Relaxed structures from a DFT study of these cases:
- the reaction O-H* + Ru(EtCp)2 → O-Ru(EtCp)* + EtCpH (Ru(EtCp)2 = bis(ethylcyclopentadienyl)ruthenium) at a full inhibitor layer of (dimethylamino)trimethylsilane (bound by SiMe3(NMe2) + H* → SiC3H9* + C2H7N; 3.4 per nm²), less one molecule per cell, on amorphous TiO2 with 4.1 OH per nm²
- bis(ethylcyclopentadienyl)ruthenium adsorbed on a full inhibitor layer of (dimethylamino)trimethylsilane (bound by SiMe3(NMe2) + H* → SiC3H9* + C2H7N; 3.4 per nm²), less one molecule per cell, on amorphous TiO2 with 4.1 OH per nm²
- the reaction O-[C3H9Si]* + Ru(EtCp)2 → O-Ru(EtCp)* + [C3H9Si]EtCp (Ru(EtCp)2 = bis(ethylcyclopentadienyl)ruthenium) at a full inhibitor layer of (dimethylamino)trimethylsilane (bound by SiMe3(NMe2) + H* → SiC3H9* + C2H7N; 3.4 per nm²), less one molecule per cell, on amorphous TiO2 with 4.1 OH per nm²
- the reaction O-[C3H9Si]* + Ru(EtCp)2 → O-Ru(EtCp)* + [C3H9Si]EtCp (Ru(EtCp)2 = bis(ethylcyclopentadienyl)ruthenium) at a full inhibitor layer of (dimethylamino)trimethylsilane (bound by SiMe3(NMe2) + H* → SiC3H9* + C2H7N; 3.4 per nm²) on amorphous TiO2 with 4.1 OH per nm²
- bis(ethylcyclopentadienyl)ruthenium adsorbed on a full inhibitor layer of (dimethylamino)trimethylsilane (bound by SiMe3(NMe2) + H* → SiC3H9* + C2H7N; 3.4 per nm²) on amorphous TiO2 with 4.1 OH per nm²

They can include metastable forms and reference structures, such as a clean host or a free molecule. Learned potentials proposed many of the starting structures, and made any amorphous part.

A slab (C26H56O75RuSi4Ti36), relaxed in r2SCAN+rVV10 with the first 47 atoms held:
198
Lattice="13 0 0 -6.5 11.2583 0 0 0 32.5" pbc="T T F"
O 7.145 3.862 6
O -3.152 5.491 6.403
O 4.19 3.112 6.476
O 3.922 0.177 6.751
Ti 8.773 4.061 6.781
O -2.293 8.465 6.923
O 9.6 2.466 7.042
Ti 5.65 3.967 7.07
Ti -2.344 6.75 7.476
Ti 3.905 1.723 7.724
O 5.365 5.664 7.66
Ti -2.189 10.043 7.885
O -0.652 6.258 7.987
Ti 9.406 1.253 8.396
O 8.118 4.448 8.43
O 4.618 8.38 8.356
O 4.009 11.092 8.418
O 5.609 2.754 8.466
O 7.615 0.843 8.588
O 2.293 1.978 8.579
O -0.467 9.516 8.633
O -3.709 9.711 8.83
Ti 5.281 6.845 9.042
O 4.681 0.531 9.054
O -3.212 6.684 9.059
O 7.301 7.459 9.077
O 1.489 4.777 9.332
O 6.505 10.214 9.358
Ti 4.756 9.804 9.48
Ti 6.247 1.338 9.596
Ti 8.244 5.801 9.605
Ti 0.101 5.889 9.558
Ti -5.105 9.102 9.731
O 9.809 2.031 9.945
O 3.756 6.204 9.909
Ti 1.299 1.832 10.098
Ti 0.307 9.35 10.187
O 2.165 9.78 10.227
O -0.526 1.768 10.281
O 6.402 5.481 10.282
O 0.693 7.411 10.531
Ti 2.87 4.807 10.566
O -1.097 5.112 10.661
O 4.293 3.589 10.766
O 5.373 8.192 10.752
O -0.17 11.157 10.923
O 1.778 0.325 10.963
O 6.782 2.581 11.075
Ti 10.977 1.408 11.202
O 8.901 5.045 11.152
O 1.809 3.076 11.341
O -1.373 8.969 11.258
O 4.436 10.679 11.286
Ti 5.803 4.252 11.444
O -4.349 8.798 11.434
Ti -2.456 4.948 11.836
Ti 2.69 10.104 11.957
O 8.881 0.706 12.075
O 10.746 3.066 12.101
O 1.913 5.511 12.087
Ti 1.486 7.286 12.306
Ti 5.074 7.481 12.338
Ti -2.774 8.588 12.336
O 4.625 5.581 12.405
O 3.114 8.075 12.364
O 0.938 9.359 12.438
O -2.435 6.759 12.549
Ti 7.572 1.815 12.627
Ti 2.143 0.039 12.708
Ti -0.696 10.482 12.657
O -2.664 10.665 12.724
O 6.81 6.962 12.923
O 11.825 1.173 13.119
Ti 1.773 3.339 13.194
O 6.227 3.92 13.342
O 6.412 0.708 13.507
O 5.399 8.871 13.541
O -5.651 10.294 13.531
O 2.059 1.595 13.596
O 8.488 2.819 13.802
O -2.279 4.728 13.794
Ti -1.559 2.976 13.902
O 0.166 3.632 13.934
O 0.517 6.927 13.92
O -1.235 9.129 13.919
O 3.45 10.42 13.949
Ti 5.376 10.76 13.895
H 0.219 6.009 14.025
Ti 7.314 8.331 13.959
O -3.802 8.151 14.065
O 3.164 3.982 14.184
Ti 4.704 4.864 14.181
Ti -2.987 6.412 14.431
Ti 7.561 3.978 14.928
O 4.447 6.494 14.924
O 8.469 5.518 15.014
Ti -0.466 8.309 15.3
O 1.297 8.98 15.416
O 10.809 2.454 15.502
O -1.664 6.82 15.522
H 4.201 1.535 15.631
Ti 2.768 9.941 15.606
O 5.725 11.068 15.601
O 6.814 8.032 15.67
O 5.736 4.202 15.757
H -4.099 10.804 15.942
H 1.073 2.272 16.085
Ti 5.152 7.556 16.234
H 5.796 1.146 16.289
O 8.068 3.051 16.412
O 9.011 0.239 16.512
C 4.833 1.609 16.522
O 3.991 8.915 16.483
H 2.636 3.987 16.61
Ti 9.491 1.981 16.677
O -0.998 9.135 16.816
C -4.672 10.523 16.83
Si 0.189 0.141 16.936
H -4.749 9.437 16.855
C 0.552 1.961 16.993
H -0.335 2.58 17.112
Si 5.024 3.378 17.063
H 4.363 1.008 17.305
C 3.362 4.156 17.404
H 3.463 5.23 17.563
H -2.525 5.363 17.718
H -4.078 10.837 17.694
H 1.222 2.15 17.836
O 5.368 6.691 17.789
H 1.169 7.31 18.08
H 8.792 5.156 18.199
O 10.085 2.324 18.342
H 2.956 3.721 18.323
H -0.389 6.484 18.253
Si -0.672 8.944 18.426
C 5.743 10.865 18.447
H 4.695 11.17 18.398
H 1.376 10.359 18.531
H 6.851 2.77 18.639
C 6.082 3.539 18.586
H 6.566 4.517 18.578
C 9.819 5.169 18.573
C 0.22 7.311 18.627
H 5.772 9.785 18.608
H 5.358 6.988 18.722
H 6.425 0.053 18.83
H -3.024 8.317 18.824
H 3.636 8.657 18.904
C 0.401 10.347 19.024
H 7.432 7.923 19.05
H -0.273 3.911 19.179
H 12.677 0.082 19.332
H -3.084 6.014 19.261
C -2.293 8.935 19.349
Si 10.271 3.572 19.419
H -2.708 9.942 19.43
H 5.459 3.48 19.483
H 3.414 6.077 19.681
H 0.458 7.109 19.676
C 3.597 8.299 19.923
C -0.952 3.623 19.985
C 7.287 7.794 20.113
H 0.572 10.261 20.101
H 7.129 5.567 20.335
C 3.485 6.934 20.335
H -0.63 2.65 20.366
H -2.183 8.539 20.363
H 8.124 3.161 20.606
H -0.841 4.353 20.791
C 7.131 6.545 20.792
C 9.175 3.24 20.892
H -5.649 9.886 20.901
Ru 5.346 7.758 21.14
C 7.255 8.829 21.093
C 3.623 9.108 21.096
H 3.705 10.185 21.117
H 9.46 2.309 21.387
H 1.376 5.079 21.543
H 9.263 4.049 21.623
C 3.436 6.889 21.763
H 3.791 4.837 22.17
C 7.008 6.798 22.195
C 3.521 8.242 22.228
C 7.085 8.219 22.371
C 1.713 5.267 22.563
C 3.193 5.659 22.575
H 6.254 4.949 22.901
H 1.096 6.068 22.976
H 1.538 4.363 23.15
C 6.895 5.759 23.264
H 3.514 8.549 23.264
H 7.018 8.742 23.312
H 7.883 5.309 23.423
H 3.53 5.819 23.602
H 5.416 6.808 24.445
C 6.368 6.295 24.589
H 7.066 7.008 25.032
H 6.221 5.488 25.307

A slab (C26H56O75RuSi4Ti36), relaxed in r2SCAN+rVV10 with the first 47 atoms held:
198
Lattice="13 0 0 -6.5 11.2583 0 0 0 32.5" pbc="T T F"
O 7.145 3.862 6
O -3.152 5.491 6.403
O 4.19 3.112 6.476
O 3.922 0.177 6.751
Ti 8.773 4.061 6.781
O -2.293 8.465 6.923
O 9.6 2.466 7.042
Ti 5.65 3.967 7.07
Ti -2.344 6.75 7.476
Ti 3.905 1.723 7.724
O 5.365 5.664 7.66
Ti -2.189 10.043 7.885
O -0.652 6.258 7.987
Ti 9.406 1.253 8.396
O 8.118 4.448 8.43
O 4.618 8.38 8.356
O 4.009 11.092 8.418
O 5.609 2.754 8.466
O 7.615 0.843 8.588
O 2.293 1.978 8.579
O -0.467 9.516 8.633
O -3.709 9.711 8.83
Ti 5.281 6.845 9.042
O 4.681 0.531 9.054
O -3.212 6.684 9.059
O 7.301 7.459 9.077
O 1.489 4.777 9.332
O 6.505 10.214 9.358
Ti 4.756 9.804 9.48
Ti 6.247 1.338 9.596
Ti 8.244 5.801 9.605
Ti 0.101 5.889 9.558
Ti -5.105 9.102 9.731
O 9.809 2.031 9.945
O 3.756 6.204 9.909
Ti 1.299 1.832 10.098
Ti 0.307 9.35 10.187
O 2.165 9.78 10.227
O -0.526 1.768 10.281
O 6.402 5.481 10.282
O 0.693 7.411 10.531
Ti 2.87 4.807 10.566
O -1.097 5.112 10.661
O 4.293 3.589 10.766
O 5.373 8.192 10.752
O -0.17 11.157 10.923
O 1.778 0.325 10.963
O 6.782 2.581 11.075
Ti 10.977 1.407 11.201
O 8.901 5.044 11.152
O 1.811 3.075 11.341
O -1.375 8.969 11.253
O 4.435 10.678 11.288
Ti 5.804 4.252 11.445
O -4.349 8.799 11.432
Ti -2.456 4.947 11.835
Ti 2.688 10.105 11.956
O 8.878 0.707 12.074
O 10.747 3.065 12.101
O 1.916 5.511 12.088
Ti 1.485 7.287 12.308
Ti 5.072 7.481 12.337
Ti -2.773 8.587 12.334
O 4.628 5.579 12.411
O 3.113 8.077 12.364
O 0.936 9.359 12.437
O -2.435 6.758 12.547
Ti 7.57 1.817 12.629
Ti 2.139 0.034 12.707
Ti -0.699 10.484 12.654
O -2.665 10.666 12.722
O 6.809 6.962 12.924
O 11.826 1.171 13.118
Ti 1.779 3.334 13.195
O 6.236 3.916 13.343
O 6.41 0.708 13.507
O 5.391 8.864 13.55
O -5.659 10.286 13.522
O 2.054 1.589 13.595
O 8.493 2.81 13.809
O -2.276 4.727 13.794
Ti -1.552 2.975 13.898
O 0.172 3.633 13.932
O 0.519 6.935 13.922
O -1.241 9.125 13.908
Ti 5.372 10.756 13.894
H 0.228 6.015 14.033
Ti 7.31 8.327 13.965
O 3.444 10.425 13.952
O -3.805 8.148 14.064
O 3.176 3.97 14.183
Ti 4.712 4.858 14.186
Ti -2.984 6.412 14.429
Ti 7.574 3.976 14.933
O 4.444 6.481 14.938
O 8.473 5.521 15.011
Ti -0.483 8.322 15.304
O 1.274 8.996 15.434
O 10.822 2.447 15.499
O -1.666 6.822 15.526
H 4.278 1.51 15.625
Ti 2.755 9.952 15.607
O 5.735 11.065 15.597
O 6.811 8.025 15.678
O 5.755 4.197 15.763
H -4.063 10.894 15.804
H 1.017 2.317 16.09
Ti 5.143 7.56 16.238
H 5.869 1.141 16.305
O 8.098 3.064 16.423
O 9.015 0.245 16.524
C 4.897 1.592 16.524
O 3.983 8.922 16.469
H 2.657 3.938 16.614
Ti 9.513 1.983 16.684
H -4.636 9.474 16.694
C -4.595 10.562 16.699
O -1.057 9.163 16.798
Si 0.248 0.124 16.899
C 0.547 1.953 17.005
Si 5.055 3.362 17.067
H -0.359 2.529 17.181
H 4.424 0.984 17.3
C 3.384 4.12 17.404
H 3.478 5.196 17.554
H -3.98 10.866 17.551
H 1.241 2.141 17.829
H -2.596 5.406 17.795
O 5.327 6.711 17.805
H 1.05 7.317 18.075
H -0.515 6.501 18.239
O 10.136 2.321 18.341
H 2.988 3.689 18.328
H 8.75 5.101 18.325
Si -0.779 8.961 18.415
C 5.888 10.777 18.435
H 5.908 9.69 18.539
H 1.238 10.412 18.517
H 4.845 11.103 18.465
H 6.912 2.821 18.636
C 6.094 3.538 18.602
H 6.506 4.547 18.646
C 0.099 7.322 18.619
C 9.787 5.152 18.663
H 5.234 6.994 18.739
H -3.134 8.302 18.789
H 3.648 8.801 18.83
H 6.283 0.062 18.921
C 0.284 10.356 19.046
H -0.241 3.965 19.126
H 7.344 7.474 19.303
C -2.419 8.945 19.307
H 6.387 11.198 19.313
Si 10.325 3.547 19.443
H -3.132 5.974 19.38
H -2.851 9.947 19.364
H 5.46 3.393 19.483
H 3.131 6.246 19.522
H 0.333 7.113 19.667
C 3.492 8.434 19.834
C -0.879 3.632 19.947
H 0.502 10.221 20.11
C 3.217 7.079 20.203
H -0.517 2.655 20.279
H -2.311 8.573 20.33
C 7.084 7.457 20.352
H 8.22 3.086 20.674
H 6.656 5.287 20.733
H -0.752 4.336 20.774
H 2.407 4.366 20.818
C 9.279 3.15 20.935
C 3.496 9.22 21.024
H 7.297 9.598 20.964
C 6.728 6.296 21.111
H 3.681 10.282 21.078
Ru 5.065 7.712 21.184
C 7.074 8.578 21.235
H 9.574 2.197 21.382
H 4.047 4.456 21.465
C 3.038 7.017 21.622
H 9.391 3.928 21.695
C 2.988 4.491 21.734
C 3.218 8.348 22.124
H 2.766 3.644 22.384
C 2.654 5.81 22.42
C 6.497 6.692 22.468
C 6.717 8.108 22.535
H 1.574 5.85 22.615
H 3.162 8.636 23.164
H 5.566 4.961 23.281
H 3.138 5.861 23.4
H 6.611 8.714 23.424
H 8.03 4.644 23.563
C 6.19 5.793 23.621
C 7.461 5.246 24.274
H 5.602 6.345 24.361
H 8.105 6.06 24.613
H 7.223 4.618 25.134

A slab (C12H38O75Si4Ti36), relaxed in r2SCAN+rVV10 with the first 47 atoms held:
165
Lattice="13 0 0 -6.5 11.2583 0 0 0 30" pbc="T T F"
O 7.145 3.862 6
O -3.152 5.491 6.403
O 4.19 3.112 6.476
O 3.922 0.177 6.751
Ti 8.773 4.061 6.781
O -2.293 8.465 6.923
O 9.6 2.466 7.042
Ti 5.65 3.967 7.07
Ti -2.344 6.75 7.475
Ti 3.905 1.723 7.724
O 5.365 5.664 7.66
Ti -2.189 10.043 7.885
O -0.652 6.258 7.987
Ti 9.406 1.253 8.396
O 8.118 4.448 8.43
O 4.618 8.38 8.356
O 4.009 11.092 8.418
O 5.609 2.754 8.466
O 7.615 0.843 8.588
O 2.293 1.978 8.579
O -0.467 9.516 8.633
O -3.709 9.711 8.83
Ti 5.281 6.845 9.042
O 4.681 0.531 9.054
O -3.212 6.684 9.059
O 7.301 7.459 9.077
O 1.489 4.777 9.332
O 6.505 10.214 9.357
Ti 4.756 9.804 9.48
Ti 6.247 1.338 9.596
Ti 8.244 5.801 9.605
Ti 0.101 5.889 9.558
Ti -5.105 9.102 9.731
O 9.809 2.031 9.945
O 3.756 6.204 9.909
Ti 1.299 1.832 10.098
Ti 0.307 9.35 10.187
O 2.165 9.78 10.227
O -0.526 1.768 10.281
O 6.402 5.481 10.282
O 0.693 7.411 10.531
Ti 2.87 4.807 10.566
O -1.097 5.112 10.661
O 4.293 3.589 10.766
O 5.373 8.192 10.752
O -0.17 11.157 10.923
O 1.778 0.325 10.963
O 6.781 2.581 11.077
Ti 10.976 1.407 11.202
O 8.901 5.041 11.151
O -1.377 8.964 11.245
O 1.812 3.072 11.346
O 4.435 10.677 11.291
Ti 5.803 4.252 11.447
O -4.346 8.809 11.433
Ti -2.455 4.943 11.835
Ti 2.686 10.11 11.955
O 8.876 0.711 12.071
O 10.748 3.062 12.103
O 1.919 5.516 12.084
Ti 1.484 7.284 12.306
Ti 5.066 7.479 12.334
Ti -2.766 8.585 12.332
O 4.628 5.577 12.417
O 3.111 8.077 12.36
O 0.933 9.363 12.437
O -2.436 6.756 12.545
Ti 7.569 1.822 12.634
Ti 2.136 0.015 12.7
Ti -0.696 10.487 12.652
O -2.662 10.669 12.715
O 6.807 6.957 12.918
O 11.829 1.167 13.119
Ti 1.784 3.308 13.201
O 6.235 3.91 13.348
O 6.411 0.707 13.51
O -5.671 10.269 13.507
O 2.047 1.566 13.601
O 5.382 8.849 13.561
O 8.494 2.807 13.817
O -2.27 4.725 13.793
Ti -1.545 2.971 13.9
O 0.18 3.624 13.937
O 0.514 6.933 13.92
O -1.252 9.114 13.893
O 3.442 10.424 13.943
Ti 5.373 10.747 13.888
H 0.23 6.012 14.032
Ti 7.305 8.313 13.966
O -3.812 8.141 14.064
O 3.187 3.95 14.177
Ti 4.714 4.854 14.19
Ti -2.983 6.409 14.426
Ti 7.577 3.977 14.943
O 8.473 5.522 15.006
O 4.424 6.472 14.951
Ti -0.493 8.32 15.294
O 1.26 9.003 15.416
O 10.835 2.443 15.5
O -1.666 6.82 15.526
H 4.323 1.543 15.618
Ti 2.741 9.954 15.593
O 5.739 11.039 15.593
O 6.796 8 15.68
H -4.047 10.909 15.733
O 5.764 4.218 15.775
H 1.011 2.281 16.135
Ti 5.124 7.568 16.234
H 5.891 1.16 16.34
O 8.112 3.076 16.432
O 8.998 0.247 16.503
C 4.917 1.616 16.535
O 3.956 8.91 16.459
H 2.67 3.933 16.6
H -4.567 9.452 16.598
C -4.554 10.54 16.627
Ti 9.519 1.978 16.678
O -1.063 9.17 16.783
Si 0.276 0.061 16.888
C 0.546 1.89 17.042
Si 5.065 3.386 17.086
H -0.37 2.449 17.227
H 4.418 1.007 17.293
C 3.377 4.115 17.407
H -3.93 10.836 17.475
H 3.434 5.19 17.581
H -2.528 5.337 17.825
H 1.235 2.073 17.87
O 5.302 6.759 17.852
H 1.155 7.476 18.112
O 10.145 2.279 18.334
H 2.972 3.657 18.314
H -0.357 6.566 18.256
H 8.813 5.098 18.376
Si -0.774 9.012 18.402
H 5.927 9.541 18.409
C 5.964 10.633 18.416
H 1.169 10.561 18.484
H 4.946 11.012 18.536
H 6.974 2.939 18.612
C 6.085 3.566 18.631
H 4.77 6.951 18.629
C 0.197 7.428 18.639
C 9.856 5.105 18.7
H 6.389 4.605 18.772
H -3.095 8.242 18.793
H 6.172 0.146 18.862
C 0.217 10.469 19.01
H -0.213 3.869 19.16
C -2.408 8.925 19.298
H -2.886 9.906 19.344
H 6.542 10.936 19.294
H -3.017 5.922 19.415
H 5.474 3.275 19.491
Si 10.35 3.48 19.465
H 0.412 7.239 19.694
C -0.856 3.525 19.973
H 0.428 10.371 20.079
H -0.507 2.537 20.283
H -2.273 8.576 20.326
H 8.228 3.05 20.672
H -0.721 4.209 20.815
C 9.287 3.062 20.936
H 9.546 2.077 21.333
H 9.423 3.792 21.738

A slab (C26H56O75RuSi4Ti36), relaxed in r2SCAN+rVV10 with the first 47 atoms held:
198
Lattice="13 0 0 -6.5 11.2583 0 0 0 32.5" pbc="T T F"
O 7.145 3.862 6
O -3.152 5.491 6.403
O 4.19 3.112 6.476
O 3.922 0.177 6.751
Ti 8.773 4.061 6.781
O -2.293 8.465 6.923
O 9.6 2.466 7.042
Ti 5.65 3.967 7.07
Ti -2.344 6.75 7.476
Ti 3.905 1.723 7.724
O 5.365 5.664 7.66
Ti -2.189 10.043 7.885
O -0.652 6.258 7.987
Ti 9.406 1.253 8.396
O 8.118 4.448 8.43
O 4.618 8.38 8.356
O 4.009 11.092 8.418
O 5.609 2.754 8.466
O 7.615 0.843 8.588
O 2.293 1.978 8.579
O -0.467 9.516 8.633
O -3.709 9.711 8.83
Ti 5.281 6.845 9.042
O 4.681 0.531 9.054
O -3.212 6.684 9.059
O 7.301 7.459 9.077
O 1.489 4.777 9.332
O 6.505 10.214 9.358
Ti 4.756 9.804 9.48
Ti 6.247 1.338 9.596
Ti 8.244 5.801 9.605
Ti 0.101 5.889 9.558
Ti -5.105 9.102 9.731
O 9.809 2.031 9.945
O 3.756 6.204 9.909
Ti 1.299 1.832 10.098
Ti 0.307 9.35 10.187
O 2.165 9.78 10.227
O -0.526 1.768 10.281
O 6.402 5.481 10.282
O 0.693 7.411 10.531
Ti 2.87 4.807 10.566
O -1.097 5.112 10.661
O 4.293 3.589 10.766
O 5.373 8.192 10.752
O -0.17 11.157 10.923
O 1.778 0.325 10.963
O 6.786 2.579 11.078
Ti 10.977 1.412 11.202
O 8.901 5.048 11.155
O 1.812 3.077 11.336
O -1.377 8.975 11.267
O 4.436 10.683 11.291
Ti 5.81 4.248 11.446
O -4.345 8.801 11.426
Ti -2.456 4.955 11.838
Ti 2.683 10.113 11.958
O 8.868 0.717 12.077
O 10.734 3.073 12.106
O 1.918 5.51 12.09
Ti 1.481 7.284 12.307
Ti 5.072 7.481 12.342
Ti -2.787 8.596 12.343
O 4.637 5.578 12.409
O 3.11 8.073 12.361
O 0.934 9.363 12.441
Ti 7.572 1.834 12.648
O -2.438 6.767 12.553
Ti -0.703 10.481 12.648
Ti 2.123 0.022 12.708
O -2.676 10.665 12.731
O 6.796 6.952 12.963
O 11.825 1.182 13.106
Ti 1.787 3.337 13.186
O 6.28 3.923 13.339
O 6.406 0.715 13.488
O -5.676 10.272 13.52
O 2.031 1.586 13.583
O 5.386 8.852 13.569
O -2.282 4.734 13.801
O 8.507 2.768 13.885
Ti -1.545 2.986 13.897
O 0.176 3.649 13.923
O 0.477 6.929 13.9
O -1.244 9.14 13.93
O 3.449 10.403 13.918
Ti 5.366 10.757 13.864
H 0.192 6.007 14.003
Ti 7.274 8.306 14.031
O 3.211 3.948 14.145
O -3.82 8.155 14.071
Ti 4.733 4.872 14.184
Ti -2.986 6.427 14.429
Ti 7.606 3.986 14.957
O 8.466 5.553 15.014
O 4.421 6.456 14.956
H 4.558 1.449 15.325
Ti -0.49 8.317 15.312
O 1.273 8.931 15.411
O 10.864 2.457 15.513
O -1.683 6.838 15.547
H 2.502 0.142 15.606
Ti 2.731 9.932 15.568
O 5.723 11.123 15.562
O 6.787 8.01 15.744
O 5.796 4.181 15.771
H 6.097 1.13 16.124
H 0.769 2.612 16.146
H -4.439 9.778 16.163
O 8.884 0.298 16.323
C 5.078 1.495 16.286
Ti 5.078 7.541 16.315
H 2.695 3.792 16.444
C -4.487 10.84 16.404
O 8.197 3.17 16.496
O 3.929 8.973 16.503
Ti 9.519 1.952 16.639
Si 0.312 0.239 16.773
O -1.01 9.179 16.835
H 4.586 0.789 16.956
C 0.445 2.072 17.035
Si 5.078 3.221 16.968
C 3.377 3.904 17.282
H -3.883 10.993 17.303
H -0.493 2.507 17.375
H 3.463 4.963 17.535
H 1.198 2.231 17.811
O 5.134 6.679 17.81
H 7.666 5.704 17.903
H 7.912 8.375 17.863
H 2.938 3.388 18.141
O 10.137 1.941 18.346
H 6.051 9.683 18.293
C 6.148 10.765 18.338
H 1.713 9.639 18.394
H 0.856 11.177 18.445
H 7.039 3.038 18.481
Si -0.748 9.276 18.453
C 5.987 3.291 18.589
H 0.072 6.939 18.646
H 5.166 11.193 18.552
H 3.02 6.97 18.651
H 10.028 4.885 18.784
C 7.747 6.335 18.777
C 7.84 7.769 18.752
C 0.854 10.155 18.83
H -1.663 7.042 18.924
H 5.896 4.284 19.032
H -1.261 4.554 19.018
H -2.166 11.257 19.023
C -0.71 7.536 19.125
H 4.01 9.386 19.103
H -3.106 9.756 19.052
H -6.188 11.013 19.171
H 5.524 2.572 19.274
C -2.14 10.2 19.297
C -2.248 4.453 19.478
Ru 5.921 7.19 19.688
C 3.165 7.335 19.668
C 4.094 8.52 19.739
Si 10.408 2.655 19.803
H 3.803 4.389 19.83
H 1.011 10.197 19.912
H -0.204 2.006 20.038
C 7.69 5.899 20.117
H 2.172 7.56 20.091
C 7.818 8.206 20.101
H -0.538 7.51 20.205
H 1.475 5.118 20.3
H 7.988 2.649 20.438
H -2.25 5.063 20.385
H -5.133 9.232 20.436
H -2.009 10.142 20.382
H 7.634 4.877 20.456
C 3.956 6.383 20.543
C -1.099 1.925 20.658
C 3.598 4.947 20.743
H 11.758 0.874 20.916
C 8.928 2.357 20.907
C 7.721 7.06 20.958
C 4.783 8.498 20.967
H 8.854 1.292 21.144
C 2.122 4.76 21.105
H 1.895 3.705 21.269
H 5.304 9.321 21.435
H 4.24 4.518 21.52
C 4.696 7.155 21.468
H -0.914 2.48 21.583
H 9.026 2.901 21.852
H 1.861 5.311 22.013
H 5.135 6.789 22.385
C 7.838 7.071 22.446
H -3.154 6.247 22.5
H -3.201 8.008 22.47
H 7.364 6.177 22.86
C -3.692 7.12 22.873
H 7.309 7.936 22.857
H -3.601 7.14 23.96

A slab (C19H46O75RuSi4Ti36), relaxed in r2SCAN+rVV10 with the first 47 atoms held:
181
Lattice="13 0 0 -6.5 11.2583 0 0 0 32.5" pbc="T T F"
O 7.145 3.862 6
O -3.152 5.491 6.403
O 4.19 3.112 6.476
O 3.922 0.177 6.751
Ti 8.773 4.061 6.781
O -2.293 8.465 6.923
O 9.6 2.466 7.042
Ti 5.65 3.967 7.07
Ti -2.344 6.75 7.476
Ti 3.905 1.723 7.724
O 5.365 5.664 7.66
Ti -2.189 10.043 7.885
O -0.652 6.258 7.987
Ti 9.406 1.253 8.396
O 8.118 4.448 8.43
O 4.618 8.38 8.356
O 4.009 11.092 8.418
O 5.609 2.754 8.466
O 7.615 0.843 8.588
O 2.293 1.978 8.579
O -0.467 9.516 8.633
O -3.709 9.711 8.83
Ti 5.281 6.845 9.042
O 4.681 0.531 9.054
O -3.212 6.684 9.059
O 7.301 7.459 9.077
O 1.489 4.777 9.332
O 6.505 10.214 9.358
Ti 4.756 9.804 9.48
Ti 6.247 1.338 9.596
Ti 8.244 5.801 9.605
Ti 0.101 5.889 9.558
Ti -5.105 9.102 9.731
O 9.809 2.031 9.945
O 3.756 6.204 9.909
Ti 1.299 1.832 10.098
Ti 0.307 9.35 10.187
O 2.165 9.78 10.227
O -0.526 1.768 10.281
O 6.402 5.481 10.282
O 0.693 7.411 10.531
Ti 2.87 4.807 10.566
O -1.097 5.112 10.661
O 4.293 3.589 10.766
O 5.373 8.192 10.752
O -0.17 11.157 10.923
O 1.778 0.325 10.963
O 6.804 2.571 11.062
Ti 10.975 1.435 11.214
O 8.908 5.067 11.159
O 1.799 3.08 11.338
O -1.358 8.962 11.275
O 4.445 10.697 11.292
Ti 5.817 4.231 11.42
O -4.365 8.771 11.465
Ti -2.46 4.975 11.857
Ti 2.695 10.122 11.954
O 8.88 0.719 12.088
O 10.732 3.097 12.113
O 1.893 5.508 12.079
O 4.622 5.543 12.333
Ti 1.497 7.297 12.295
Ti 5.067 7.443 12.333
O 3.121 8.075 12.343
Ti -2.76 8.588 12.344
O 0.945 9.358 12.431
Ti 7.575 1.838 12.646
O -2.405 6.764 12.602
Ti 2.175 0.107 12.705
Ti -0.681 10.487 12.673
O -2.651 10.669 12.722
O 6.848 6.966 12.798
O 11.781 1.213 13.146
Ti 1.712 3.397 13.185
O 6.239 3.901 13.312
O -5.657 10.356 13.439
O 6.409 0.729 13.504
O 5.444 8.858 13.531
O 2.031 1.654 13.602
Ti 7.381 8.382 13.742
O -2.437 4.721 13.845
Ti 5.383 10.768 13.849
O 8.479 2.801 13.869
Ti -1.619 3.004 13.946
O 0.093 3.694 13.926
O 0.544 6.912 13.925
O 3.489 10.402 13.911
H 0.187 6.011 13.998
O -1.192 9.183 13.988
Ti 4.693 4.842 14.121
O -3.755 8.196 14.056
O 3.099 4.044 14.159
Ti -3.036 6.439 14.493
O 4.537 6.54 14.664
Ti 7.506 3.948 14.983
O 8.298 5.577 15.088
Ti -0.353 8.272 15.279
O 1.371 8.984 15.277
H 4.132 1.522 15.398
O -1.617 6.817 15.456
O 7.023 8.059 15.518
O 10.845 2.509 15.596
Ti 2.829 9.931 15.586
O 5.727 11.047 15.566
H 2.415 0.043 15.732
O 5.657 4.102 15.703
Ti 5.261 7.59 16.012
H 5.703 1.139 16.109
H -4.468 9.638 16.219
C 4.712 1.552 16.324
O 9.036 0.282 16.42
O 3.975 8.852 16.447
H 0.664 2.397 16.498
O 8.084 3.076 16.474
H 2.563 4.141 16.517
C -4.539 10.684 16.508
Ti 9.503 1.988 16.733
Si -6.266 11.252 16.892
H 4.233 0.89 17.045
Si 4.883 3.282 16.973
Ru 7.863 6.697 17.005
O -0.668 8.919 16.958
O 5.709 6.493 17.237
C 0.336 1.794 17.348
C 3.277 4.155 17.339
H -2.589 5.417 17.297
H -2.628 8.115 17.259
H -3.932 10.822 17.409
H 3.488 5.193 17.607
H -0.603 2.207 17.715
C -3.298 6.048 17.815
C -3.325 7.479 17.777
H 1.088 1.9 18.136
H 6.059 9.19 18.12
H 2.803 3.681 18.203
C 5.994 10.266 18.287
H 2.249 9.035 18.35
H 4.941 10.515 18.429
H 1.603 10.681 18.425
O 9.995 2.16 18.466
H 6.734 2.617 18.495
C 5.867 3.273 18.545
C 8.627 5.591 18.642
C -4.421 7.903 18.603
Si -0.246 9.007 18.555
H 0.259 6.586 18.697
H 6.202 4.282 18.78
H 8.38 4.559 18.832
H -4.721 8.922 18.792
C 1.48 9.666 18.805
H -1.336 11.179 19.005
C 7.937 6.748 19.145
H 6.523 10.485 19.219
C -0.299 7.299 19.312
H -2.474 9.852 19.288
H 5.219 2.93 19.359
H -1.312 6.915 19.426
C -1.436 10.168 19.407
H 6.052 6.01 19.805
H -0.953 3.91 19.857
H 1.679 9.684 19.882
H 6.275 7.73 20.017
Si 10.165 2.326 20.103
C 6.784 6.766 20.09
H -2.434 4.785 20.238
H 0.169 7.312 20.3
H 12.134 0.864 20.47
C -1.867 3.879 20.455
H -1.222 10.214 20.479
H 7.87 3.216 20.59
H 4.141 11.18 20.571
H 7.92 1.458 20.68
C 11.1 0.882 20.817
C 8.481 2.37 20.906
H -1.573 3.911 21.508
C 7.263 6.525 21.524
H 7.753 5.553 21.612
H 7.981 7.288 21.832
H 11.119 0.976 21.907
H 8.593 2.429 21.993
H 6.424 6.545 22.221
